Relaxed structures: amorphous SiO2/HfO2 with an oxide layer of 75% Ta and 25% Po

Each slab has the added oxide between SiO2 below and HfO2 above. Learned potentials melted, quenched and relaxed it. DFT then relaxed only its middle, for up to 12 steps.

A slab (Hf24O115Po2Si24Ta6), relaxed in r2SCAN:
171
Lattice="10.5 0 0 0 10.5 0 0 0 30" pbc="T T F"
O 1.109 0.936 5.349
O 3.78 10.468 5.27
O 6.567 9.819 5.529
O 9.047 0.356 5.559
O 8.426 7.992 5.687
Si 2.573 0.771 6.029
Si 8.095 9.594 6.061
Si 10.237 1.318 6.184
O 10.096 2.97 6.194
O 6.473 6.124 6.186
Si 5.128 10.182 6.194
O 3.135 2.263 6.368
O 8.878 5.301 6.433
Si 7.968 6.648 6.543
O 5.051 3.951 6.713
O 5.435 1.147 6.876
O 4.681 8.892 7.079
Si 4.541 2.48 7.164
Si 9.962 4.317 7.156
Si 5.628 5.337 7.336
O 0.673 5.413 7.436
O 2.347 10.496 7.465
O 10.433 0.871 7.738
O 8.275 9.634 7.674
O 4.578 6.407 7.944
O 2.32 7.533 7.854
O 7.896 7.128 8.112
Si 3.906 7.888 8.093
Si 0.96 6.769 8.329
O 10.276 7.886 8.317
O 6.603 4.826 8.535
Si 1.273 0.52 8.569
O 9.624 3.639 8.603
Si 8.754 8.41 8.626
O 4.354 2.448 8.771
O 1.92 1.816 9.385
O 4.035 8.65 9.479
O 1.02 9.939 9.741
Si 3.22 2.672 9.884
O 1.275 6.293 9.891
O 2.882 4.256 9.985
O 8.021 8.731 10.049
Si 9.266 3.649 10.15
Si 6.742 5.12 10.123
O 8.301 4.902 10.403
O 6.448 6.637 10.545
O 8.51 2.307 10.663
Si 2.411 5.561 10.821
O 5.817 4.124 11.008
Si 3.951 8.246 11.03
O 0.048 3.852 11.146
O 3.6 6.652 11.116
Si 6.924 8.072 11.11
O 3.968 2.261 11.296
Si 1.228 9.736 11.346
O 5.45 8.68 11.547
O 2.683 9.054 11.664
O 10.465 8.861 11.841
Si 5.281 2.959 12.009
O 9.774 6.397 12.008
O 1.165 0.666 12.098
O 6.532 1.943 12.338
Si 8.127 2.289 12.262
O 2.05 5.038 12.356
O 7.84 8.102 12.435
Si 9.44 7.866 12.604
O 8.311 3.78 12.922
O 9.242 1.373 13.008
Po 10.174 4.68 12.962
Si 0.337 1.201 13.393
O 4.724 3.582 13.415
O 1.028 2.671 13.761
Hf 2.728 4.048 14.08
O 9.692 7.865 14.178
O 0.376 10.481 14.481
O 8.271 10.049 15.001
O 4.052 5.325 15.107
O 1.6 5.377 15.085
O 3.792 8.421 15.119
O 6.521 2.303 15.472
O 3.506 2.616 15.493
Ta 5.431 3.877 15.593
O 6.976 5.077 15.6
Ta 9.927 9.207 15.575
Ta 2.635 7.005 15.724
O 1.161 8.102 15.939
O 9.091 2.388 16.061
Ta 7.691 0.945 16.226
O 5.983 10.306 16.162
O 1.253 1.538 16.316
O 6.013 7.654 16.605
Si 2.836 1.734 16.702
O 8.965 7.531 16.669
Ta 4.754 9.11 16.691
Ta 7.43 6.513 16.763
O 3.51 0.288 17.128
O 9.481 10.315 17.091
Po 0.112 2.945 17.203
O 5.006 3.885 17.322
O 3.45 7.281 17.345
O 7.537 1.123 18.073
O 2.629 2.589 18.066
O 7.579 5.929 18.489
O 5.072 9.115 18.703
O 10.268 1.831 18.845
O 2.549 5.432 19.033
O 10.303 5.645 18.987
O 7.792 8.847 19.009
O 10.339 8.876 19.104
Hf 8.977 0.002 19.152
O 4.88 1.937 19.236
Hf 3.888 3.854 19.227
O 5.049 5.588 19.239
O 2.646 8.968 19.245
Hf 3.758 0.215 19.391
Hf 9.119 7.216 19.391
Hf 3.605 7.138 19.461
O 7.431 3.634 20.309
O 2.18 0.51 20.539
O 2.244 3.497 20.506
Hf 1.047 5.363 20.502
Hf 6.406 8.927 20.532
O 7.475 0.306 20.602
Hf 6.365 2.021 20.592
Hf 6.492 5.364 20.573
Hf 1.149 8.99 20.599
Hf 0.842 2.086 20.655
O 7.543 7.112 20.792
O 2.169 7.141 20.862
O 4.946 0.029 21.012
O 10.172 0.224 20.966
O 4.955 7.448 20.998
O 10.265 3.745 21.096
O 4.978 3.758 21.055
O 10.217 7.242 21.078
O 0.877 1.977 22.689
O 6.13 1.977 22.695
O 0.88 5.473 22.688
O 6.129 5.479 22.696
O 0.879 8.974 22.689
O 6.132 8.974 22.694
O 3.604 1.98 22.892
O 8.85 1.978 22.883
O 3.602 5.481 22.89
O 8.852 5.481 22.883
O 3.602 8.982 22.891
O 8.854 8.978 22.884
Hf 4.718 0.23 23.183
Hf 9.967 0.23 23.171
Hf 4.718 3.731 23.18
Hf 9.966 3.729 23.169
Hf 4.716 7.232 23.182
Hf 9.968 7.229 23.17
Hf 2.131 1.978 24.276
Hf 7.384 1.977 24.277
Hf 2.13 5.477 24.276
Hf 7.385 5.479 24.277
Hf 2.129 8.978 24.277
Hf 7.386 8.976 24.277
O 0.838 0.228 24.645
O 0.837 3.729 24.644
O 0.836 7.229 24.645
O 3.277 0.23 24.706
O 6.092 0.228 24.652
O 8.533 0.228 24.699
O 3.278 3.729 24.704
O 6.09 3.731 24.652
O 8.531 3.729 24.696
O 3.276 7.229 24.705
O 6.09 7.234 24.652
O 8.533 7.227 24.7

A slab (Hf24O115Po2Si24Ta6), relaxed in r2SCAN:
171
Lattice="10.5 0 0 0 10.5 0 0 0 30" pbc="T T F"
O 0.8 4.905 5.385
O 2.121 7.28 5.369
O 0.813 2.128 5.73
O 10.127 7.461 5.74
O 3.674 9.359 5.674
O 4.831 1.484 5.778
O 3.021 3.514 5.846
Si 0.868 6.426 5.952
O 6.137 9.443 6.009
Si 1.425 3.586 6.133
O 0.05 10.174 6.143
Si 3.241 7.932 6.341
Si 4.831 10.38 6.253
Si 4.372 2.923 6.534
O 5.405 4.219 6.519
O 4.287 6.705 6.525
Si 9.913 8.779 6.693
O 6.742 6.724 6.761
Si 0.687 0.964 6.88
O 8.355 8.876 6.923
Si 6.857 8.357 7.005
Si 5.452 5.758 7.132
O 2.126 0.716 7.623
O 1.055 6.288 7.571
O 1.073 3.748 7.709
O 4.603 10.493 7.845
O 2.691 8.242 7.858
O 10.264 1.556 8.104
O 4.023 2.496 8.077
O 0.096 8.623 8.156
Si 3.498 0.993 8.475
Si 1.317 7.613 8.461
O 6.269 8.581 8.491
O 5.309 5.519 8.739
Si 0.381 2.865 8.863
O 9.706 3.736 9.484
Si 6.154 9.653 9.741
O 6.076 0.842 9.914
O 7.558 5.056 9.865
O 1.314 6.989 9.926
O 3.185 0.495 9.989
O 1.477 2.655 10.065
Si 5.966 5.079 10.144
O 5.482 3.537 10.411
O 4.81 9.042 10.425
O 7.602 9.398 10.406
Si 8.585 4.038 10.559
Si 6.267 2.17 10.875
O 7.829 2.65 10.95
Si 3.474 9.751 11.027
O 10.02 8.467 11.159
Si 0.948 7.745 11.296
O 2.157 8.83 11.35
O 5.789 6.042 11.471
Si 8.549 8.96 11.616
Si 1.629 2.571 11.695
O 9.202 4.836 11.837
O 0.699 1.31 12.123
O 3.12 2.371 12.274
O 7.768 7.733 12.329
O 5.728 1.866 12.373
O 1.094 3.955 12.384
O 0.781 6.586 12.438
O 3.863 10.254 12.477
O 8.815 10.268 12.517
Si 0.054 5.142 12.704
Si 6.351 7.01 12.683
O 5.242 8.104 13.114
Si 4.393 2.144 13.271
Ta 9.956 0.928 13.522
O 8.941 2.397 13.605
O 4.609 3.606 14.028
O 6.738 6.182 14.068
Ta 4.438 9.523 14.207
O 9.979 5.173 14.252
O 4.337 1.016 14.459
Po 8.201 4.285 14.741
O 1.036 1.358 14.772
O 2.978 5.685 14.788
O 3.014 8.575 14.887
O 9.65 10.129 14.953
Si 3.823 4.346 15.244
O 5.756 9.145 15.513
O 2.827 3.229 15.878
O 9.144 3.004 16.012
Ta 2.284 7.015 16.008
Po 6.471 7.17 16.097
O 0.714 8.162 16.182
Ta 1.943 1.639 16.351
O 4.81 4.827 16.436
O 8.278 8.01 16.354
O 7.789 5.299 16.55
Ta 9.717 9.23 16.581
O 3.324 0.474 16.918
O 1.293 5.718 16.962
O 8.374 0.226 17.212
O 0.463 0.342 17.209
O 3.616 7.093 17.284
Ta 9.374 1.956 17.497
O 0.899 2.614 17.706
O 6.271 6.668 18.309
O 7.689 2.282 18.402
Hf 4.413 5.405 18.36
O 9.889 8.977 18.639
O 6.005 9.272 18.631
Hf 4.164 10.319 18.65
O 9.533 3.767 18.694
Hf 0.693 5.065 18.722
O 9.538 6.293 18.716
Hf 7.809 5.23 18.833
O 2.467 9.136 18.833
O 5.95 4.251 18.912
O 2.722 4.419 18.925
Hf 7.469 0.239 19.146
Hf 0.942 0.06 19.348
O 9.562 0.909 19.292
O 5.55 1.159 19.328
O 2.835 1.149 19.416
O 1.067 6.696 20.025
O 4.279 6.715 20.032
Hf 9.611 7.751 20.172
Hf 6.087 7.909 20.152
Hf 6.168 2.801 20.311
Hf 2.447 2.884 20.342
O 7.745 6.706 20.349
Hf 2.645 7.886 20.375
Hf 9.46 2.566 20.458
O 7.804 9.23 20.618
O 0.819 1.571 20.728
O 0.73 4.059 20.706
O 7.869 4.065 20.71
O 4.336 9.244 20.721
O 7.706 1.473 20.828
O 0.79 9.177 20.834
O 4.311 3.559 20.852
O 2.556 2.835 22.426
O 6.053 2.837 22.428
O 9.555 2.831 22.43
O 2.555 8.083 22.442
O 6.054 8.084 22.442
O 9.554 8.08 22.44
O 2.556 0.109 22.629
O 6.058 0.109 22.631
O 9.556 0.104 22.634
O 2.555 5.361 22.627
O 6.06 5.361 22.631
O 9.557 5.359 22.627
Hf 0.806 4.247 22.912
Hf 4.306 4.249 22.912
Hf 7.808 4.247 22.915
Hf 0.807 9.495 22.925
Hf 4.306 9.496 22.925
Hf 7.805 9.494 22.927
Hf 2.557 1.585 24.011
Hf 6.057 1.585 24.012
Hf 9.557 1.58 24.014
Hf 2.557 6.828 24.021
Hf 6.058 6.83 24.023
Hf 9.558 6.827 24.021
O 0.807 0.437 24.444
O 4.307 0.438 24.442
O 7.807 0.436 24.447
O 0.809 2.875 24.382
O 4.303 2.877 24.383
O 7.802 2.874 24.384
O 0.806 5.681 24.442
O 4.306 5.682 24.441
O 7.812 5.681 24.445
O 0.806 8.122 24.397
O 4.305 8.122 24.397
O 7.802 8.121 24.398

A slab (Hf24O115Po2Si24Ta6), relaxed in r2SCAN:
171
Lattice="10.5 0 0 0 10.5 0 0 0 30" pbc="T T F"
O 8.537 1.519 5.441
O 7.318 6.586 5.543
O 7.627 9.33 5.477
O 8.149 4.062 5.715
O 9.685 7.836 5.673
O 0.241 3.421 5.783
O 1.026 5.926 5.947
Si 9.214 2.897 6.1
O 5.529 4.662 6.087
Si 8.112 7.9 6.107
Si 7.677 0.293 6.171
O 2.837 4.144 6.335
Si 7.079 5.138 6.277
Si 0.442 7.311 6.525
O 6.146 0.677 6.605
Si 1.261 4.443 6.584
O 1.574 8.473 6.791
Si 4.309 4.074 7.013
O 4.557 2.524 7.325
O 8.451 0.153 7.589
O 9.367 2.627 7.697
O 7.882 7.853 7.728
Si 5.653 1.527 7.924
O 7.405 5.312 7.869
O 10.353 6.924 7.976
O 3.285 7.091 8.089
O 0.984 4.418 8.204
Si 2.449 8.462 8.175
O 4.376 4.827 8.448
Si 8.473 1.536 8.457
O 7.002 2.208 8.527
O 3.362 9.729 8.523
Si 7.291 6.694 8.717
O 5.745 7.101 8.865
Si 4.351 6.326 9.024
O 5.263 0.645 9.194
O 1.48 8.44 9.443
Si 0.136 7.562 9.454
Si 3.862 0.127 9.749
Si 0.804 4.653 9.816
O 9.041 0.951 9.857
O 9.558 8.66 9.972
O 2.991 1.434 10.129
O 0.555 6.215 10.248
O 7.914 6.41 10.159
O 2.201 4.026 10.295
O 4.073 6.096 10.617
Si 9.539 10.146 10.697
O 10.215 3.999 10.863
Si 2.88 2.777 11.037
O 4.073 9.663 11.019
O 0.509 0.012 11.249
O 4.35 3.417 11.375
Si 4.569 5.01 11.748
Si 7.502 6.23 11.732
O 6.178 5.287 11.944
O 8.559 9.938 11.948
O 1.881 2.402 12.276
O 7.148 7.68 12.32
Si 10.049 4.596 12.397
O 8.867 5.714 12.414
Si 4.566 9.751 12.548
O 6.132 10.019 12.721
Si 7.5 9.16 12.857
Po 1.298 0.606 13.061
O 0.943 5.139 13.084
O 3.645 5.166 13.08
O 3.848 0.565 13.205
O 9.46 3.44 13.33
O 4.059 8.427 13.315
Si 2.297 5.219 14.004
O 10.099 1.108 14.067
O 8.01 9.101 14.376
Si 9.466 2.509 14.627
O 2.442 6.683 14.725
O 2.309 1.709 14.8
Ta 4.107 1.079 15.127
O 5.309 2.499 15.106
O 2.068 9.466 15.128
Ta 3.622 8.071 15.164
O 7.99 2.45 15.269
O 2.301 4.188 15.268
O 4.768 9.87 15.444
O 10.404 3.109 15.835
O 5.217 7.142 15.775
O 7.416 4.886 16.066
Po 7.25 9.638 16.225
Ta 1.661 2.693 16.392
Ta 6.601 3.051 16.464
O 8.925 0.179 16.579
O 0.961 0.927 16.945
O 3.51 1.395 16.948
Ta 1.397 9.562 16.929
Ta 6.394 6.151 16.965
O 7.725 7.712 16.974
O 3.069 8.305 17.034
O 6.612 1.306 17.237
O 5.253 4.463 17.175
O 0.094 8.329 17.2
O 2.197 3.409 18.083
Hf 8.654 1.118 18.377
O 7.552 3.185 18.354
O 7.625 9.718 18.55
O 7.5 5.909 18.603
O 5.097 6.556 18.609
O 2.308 9.831 18.694
O 10.017 2.773 18.843
O 2.554 6.321 18.781
Hf 9.126 8.183 18.796
O 4.927 9.762 18.817
Hf 3.746 4.646 18.927
O 10.084 6.249 18.9
Hf 3.85 0.981 18.967
O 4.741 2.781 19.03
O 10.043 10.065 18.96
Hf 3.624 8.079 19.077
Hf 8.958 4.545 19.199
O 7.523 1.152 20.131
O 2.321 1.267 20.205
Hf 6.418 9.782 20.23
Hf 1.01 2.823 20.285
Hf 6.347 2.817 20.277
Hf 1.139 6.318 20.274
Hf 6.391 6.346 20.312
O 7.591 7.997 20.304
O 2.289 4.469 20.421
Hf 0.984 9.942 20.354
O 2.257 8.12 20.538
O 4.997 4.722 20.625
O 10.277 8.132 20.649
O 5.075 0.993 20.741
O 7.566 4.494 20.655
O 5.039 8.038 20.731
O 10.283 4.559 20.788
O 10.393 1.132 20.89
O 0.947 2.828 22.422
O 6.194 2.833 22.402
O 0.945 6.333 22.425
O 6.192 6.337 22.404
O 0.946 9.835 22.424
O 6.192 9.844 22.4
O 3.665 2.835 22.606
O 8.919 2.83 22.61
O 3.663 6.337 22.602
O 8.92 6.334 22.613
O 3.663 9.836 22.604
O 8.919 9.833 22.608
Hf 4.782 1.086 22.885
Hf 10.037 1.082 22.905
Hf 4.781 4.587 22.885
Hf 10.034 4.582 22.907
Hf 4.78 8.088 22.883
Hf 10.035 8.084 22.907
Hf 2.201 2.833 24.004
Hf 7.442 2.831 23.991
Hf 2.202 6.334 24.005
Hf 7.442 6.335 23.991
Hf 2.201 9.834 24.005
Hf 7.443 9.835 23.989
O 0.906 1.086 24.382
O 3.35 1.083 24.422
O 6.15 1.091 24.361
O 8.592 1.081 24.423
O 0.904 4.583 24.381
O 3.349 4.586 24.42
O 6.149 4.588 24.358
O 8.588 4.581 24.422
O 0.906 8.085 24.382
O 3.35 8.084 24.421
O 6.15 8.093 24.354
O 8.59 8.085 24.424

A slab (Hf24O115Po2Si24Ta6), relaxed in r2SCAN:
171
Lattice="10.5 0 0 0 10.5 0 0 0 30" pbc="T T F"
O 0.289 7.352 5.494
O 8.168 8.371 5.492
O 5.524 9.154 5.624
O 7.539 0.433 5.652
O 8.546 5.795 5.702
O 2.95 8.216 5.699
O 7.878 3.098 6.028
Si 9.219 7.242 6.027
Si 7.068 9.426 6.094
O 3.415 0.221 6.354
O 9.895 1.526 6.421
O 10.325 4.081 6.399
Si 1.636 7.568 6.42
Si 4.06 9.236 6.353
Si 8.265 1.59 6.529
O 1.94 2.366 6.547
Si 8.732 4.411 6.52
Si 0.412 2.685 6.964
O 2.099 6.208 7.193
Si 2.875 1.327 7.398
O 9.375 7.399 7.644
O 1.203 8.597 7.61
O 7.112 9.356 7.726
O 4.313 8.902 7.904
O 4.19 2.051 8.044
O 7.849 1.303 8.108
O 8.316 4.594 8.064
Si 10.303 8.498 8.407
O 9.588 9.929 8.358
O 1.874 0.763 8.588
O 0.317 2.795 8.592
O 5.764 4.244 8.593
O 3.12 4.274 8.618
Si 2.657 5.803 8.668
Si 8.041 10.284 8.693
Si 4.426 3.384 8.947
O 3.954 6.67 9.123
Si 7.244 4.448 9.272
Si 4.096 8.25 9.367
Si 1.02 1.754 9.623
O 1.479 5.808 9.748
O 0.155 8.333 9.963
O 2.743 8.807 10.092
O 7.58 3.197 10.248
O 7.248 5.739 10.25
O 7.612 10.226 10.227
O 5.286 8.649 10.329
O 4.479 2.925 10.517
O 10.417 1.027 10.561
O 1.997 2.444 10.719
O 9.744 5.775 10.914
Si 1.421 8.563 10.968
Po 5.31 0.181 11.076
Si 0.808 5.877 11.214
O 8.211 7.907 11.213
Si 8.292 6.31 11.361
Si 3.342 2.472 11.623
Si 7.852 9.38 11.643
Si 7.384 2.837 11.817
O 1.375 7.244 11.882
O 6.49 1.537 12.03
O 1.214 9.815 11.96
Si 10.488 0.373 12.054
O 3.717 0.983 12.191
O 1.222 4.756 12.28
O 9.111 10.074 12.348
O 6.434 9.56 12.407
O 8.836 2.522 12.486
O 6.589 3.982 12.656
O 3.29 3.476 12.883
O 8.127 5.97 12.918
O 0.318 1.193 13.419
Si 2.28 4.605 13.501
O 3.303 8.828 13.8
O 5.666 6.487 13.947
O 2.974 5.968 14.076
Ta 6.975 5.027 14.199
Ta 9.125 1.998 14.361
O 7.984 0.539 14.75
Ta 4.578 7.814 14.661
O 8.209 3.527 14.808
Po 2.265 0.021 14.934
O 1.495 4.2 14.875
O 5.886 9.172 14.977
O 5.614 4.123 15.296
Si 6.674 10.467 15.521
O 8.101 6.049 15.593
O 0.516 7.1 15.575
O 2.744 2.02 15.667
O 5.691 1.209 15.758
O 10.31 2.136 15.811
Hf 2.133 5.998 15.969
O 0.865 9.799 16.25
Hf 4.652 2.793 16.318
O 3.804 7.207 16.252
O 3.496 10.006 16.316
Ta 9.608 6.395 16.614
Hf 1.246 3.043 16.777
O 3.196 4.313 16.86
O 0.297 4.946 16.922
O 7.238 9.781 16.909
O 9.646 8.019 17.779
O 0.984 1.326 18.073
O 3.481 1.62 18.132
O 5.56 3.319 18.117
Hf 0.265 9.908 18.137
Ta 3.823 10.25 18.129
O 8.63 5.878 18.332
O 2.209 6.426 18.267
O 5.655 0.67 18.45
O 8.731 3.171 18.456
O 5.436 5.801 18.568
O 8.909 0.211 18.677
O 5.185 8.829 18.723
O 1.696 3.681 18.838
Hf 7.211 4.476 18.808
Hf 3.496 4.882 18.797
O 2.291 9.333 18.832
Ta 7.069 9.958 18.751
Hf 2.053 2.001 19.802
Hf 9.139 7.224 19.773
O 7.394 8.422 19.841
Hf 8.857 1.898 19.893
Hf 5.301 2.144 19.915
Hf 5.613 7.194 19.918
Hf 1.786 7.469 19.925
O 0.132 8.699 19.918
O 3.792 3.439 20.219
O 7.035 3.224 20.32
O 3.737 0.717 20.401
O 7.148 0.699 20.37
O 7.244 5.986 20.403
O 0.272 6.171 20.381
O 3.683 6.415 20.373
O 0.228 1.198 20.45
O 1.96 7.277 22.046
O 5.467 7.275 22.048
O 8.969 7.274 22.048
O 1.968 2.029 22.052
O 5.464 2.026 22.05
O 8.967 2.024 22.05
O 5.467 4.749 22.242
O 8.967 4.746 22.237
O 1.965 4.751 22.241
O 1.967 10.003 22.242
O 5.466 9.999 22.24
O 8.967 9.998 22.239
Hf 0.217 0.619 22.533
Hf 3.717 0.62 22.534
Hf 7.217 0.617 22.532
Hf 0.215 5.868 22.53
Hf 3.716 5.867 22.529
Hf 7.218 5.866 22.53
Hf 1.966 3.283 23.634
Hf 5.466 3.281 23.633
Hf 8.966 3.282 23.632
Hf 1.965 8.531 23.63
Hf 5.466 8.532 23.63
Hf 8.967 8.531 23.631
O 0.217 1.991 24.005
O 3.717 1.992 24.007
O 7.216 1.99 24.002
O 0.216 7.24 24.004
O 3.712 7.241 23.997
O 7.218 7.24 24
O 0.214 4.433 24.059
O 3.716 4.433 24.059
O 7.218 4.432 24.06
O 0.215 9.682 24.06
O 3.717 9.681 24.059
O 7.215 9.681 24.059

A slab (Hf24O115Po2Si24Ta6), relaxed in r2SCAN:
171
Lattice="10.5 0 0 0 10.5 0 0 0 30" pbc="T T F"
O 8.62 4.161 5.319
O 5.714 4.137 5.512
O 0.747 5.16 5.477
O 2.702 7.331 5.605
O 5.277 7.773 5.791
O 3.892 2.138 5.939
O 7.341 6.293 5.929
Si 7.195 4.681 5.99
Si 10.064 4.243 6.139
O 3.81 9.864 6.117
O 3.202 4.806 6.228
Si 2.022 5.938 6.194
Si 4.367 3.67 6.362
Si 3.845 8.242 6.359
O 0.061 2.708 6.488
Si 6.628 7.547 6.645
O 7.486 8.92 6.577
O 9.301 0.423 6.758
Si 3.911 0.792 6.897
Si 8.727 9.537 7.409
O 7.202 4.192 7.528
O 9.757 8.275 7.491
Si 9.943 1.676 7.612
O 9.688 4.899 7.59
O 1.394 6.51 7.577
O 2.667 0.768 7.908
O 5.21 1.019 7.893
O 4.679 3.568 7.951
O 3.847 7.892 7.963
O 6.277 7.185 8.212
Si 0.535 7.675 8.297
Si 8.517 4.153 8.447
O 1.433 8.998 8.541
O 8.979 2.593 8.564
O 0.371 0.977 8.744
Si 1.675 0.043 8.945
Si 5.148 2.332 8.88
O 8.257 10.079 8.859
Si 4.896 7.31 9.07
O 8.051 5.087 9.685
O 5.171 5.812 9.764
O 0.301 7.237 9.846
O 4.103 1.74 9.995
O 6.248 2.847 9.977
O 2.201 0.044 10.414
Si 6.706 5.668 10.438
O 4.691 8.271 10.351
Si 8.251 9.989 10.503
O 6.698 9.734 10.857
O 7.008 7.16 10.975
O 9.148 8.751 11.025
Si 3.117 1.155 11.105
Si 0.022 7.954 11.291
Si 5.995 8.374 11.324
O 8.615 0.742 11.49
O 2.151 2.389 11.526
Si 5.976 3.252 11.585
O 6.576 4.731 11.735
O 0.923 9.148 12.025
O 4.445 3.392 12.082
O 2.239 4.985 12.135
O 0.174 6.71 12.317
O 3.67 0.289 12.385
Si 2.865 3.527 12.427
O 6.779 2.276 12.553
Si 7.848 1.125 12.896
O 5.613 8.356 12.881
Si 1.533 6.145 13.025
O 2.635 7.318 13.245
Po 2.41 9.386 13.377
O 6.98 10.434 13.541
O 2.592 3.109 13.944
O 8.879 1.615 14.066
Si 6.439 9.041 14.122
O 1.067 5.522 14.44
O 7.692 8.127 14.589
O 1.696 0.68 14.928
O 5.319 9.13 15.29
Ta 2.648 2.365 15.685
O 4.454 2.792 15.823
O 0.09 8.943 15.759
Ta 8.832 1.689 15.979
O 9.697 3.516 15.998
Ta 0.201 5.114 16.049
O 9.254 6.282 15.97
O 2.86 8.951 16.172
O 8.088 10.48 16.191
O 7.183 2.483 16.397
Po 8.596 8.311 16.416
O 1.763 3.726 16.496
Ta 1.377 10.044 16.563
O 6.248 5.171 16.819
Ta 4.66 8.247 16.89
O 10.428 0.99 17.046
O 3.784 6.646 17.037
O 2.841 0.975 17.13
Ta 5.718 3.469 17.129
O 6.442 7.681 17.325
O 0.958 6.143 17.531
O 5.306 1.395 18.41
O 4.119 3.907 18.376
O 1.268 9.618 18.524
O 4.552 9.2 18.592
O 8.762 4.753 18.738
Hf 3.091 5.623 18.689
Hf 6.946 5.969 18.717
O 8.689 7.205 18.719
O 8.532 1.954 18.783
O 6.548 3.775 18.858
O 8.566 9.934 18.927
Hf 3.498 0.692 19.07
Hf 10.223 0.847 19.184
O 1.416 4.513 19.202
Hf 6.957 0.801 19.342
O 1.65 1.508 19.288
Hf 10.29 5.888 19.26
O 4.975 6.261 19.396
O 2.82 7.328 19.968
Hf 8.445 3.462 20.33
O 6.791 7.494 20.301
Hf 8.517 8.546 20.345
Hf 5.119 3.585 20.363
Hf 4.872 8.117 20.39
Hf 1.49 8.763 20.407
O 3.669 2.119 20.504
Hf 1.731 3.109 20.514
O 10.417 7.524 20.469
O 10.237 2.344 20.568
O 6.769 2.164 20.756
O 3.342 4.668 20.836
O 3.293 9.857 20.751
O 6.698 9.923 20.789
O 10.325 10.058 20.837
O 10.066 4.837 20.941
O 6.854 4.855 20.895
O 1.522 3.577 22.495
O 5.021 3.583 22.493
O 8.529 3.577 22.495
O 1.526 8.826 22.503
O 5.025 8.831 22.501
O 8.534 8.826 22.504
O 1.521 0.854 22.698
O 5.023 0.857 22.693
O 8.526 0.853 22.697
O 1.524 6.105 22.696
O 5.026 6.109 22.688
O 8.526 6.106 22.693
Hf 3.275 4.995 22.977
Hf 6.774 4.996 22.976
Hf 10.275 4.992 22.981
Hf 3.272 10.243 22.986
Hf 6.773 10.244 22.985
Hf 10.275 10.241 22.989
Hf 1.522 2.332 24.083
Hf 5.022 2.332 24.077
Hf 8.524 2.33 24.081
Hf 1.525 7.578 24.088
Hf 5.027 7.579 24.083
Hf 8.528 7.577 24.087
O 6.771 3.626 24.447
O 3.273 1.187 24.508
O 6.771 1.186 24.506
O 10.272 1.184 24.511
O 3.272 3.627 24.452
O 10.273 3.626 24.457
O 3.279 6.432 24.505
O 6.775 6.433 24.504
O 10.274 6.431 24.509
O 3.274 8.875 24.459
O 6.776 8.875 24.457
O 10.278 8.873 24.466
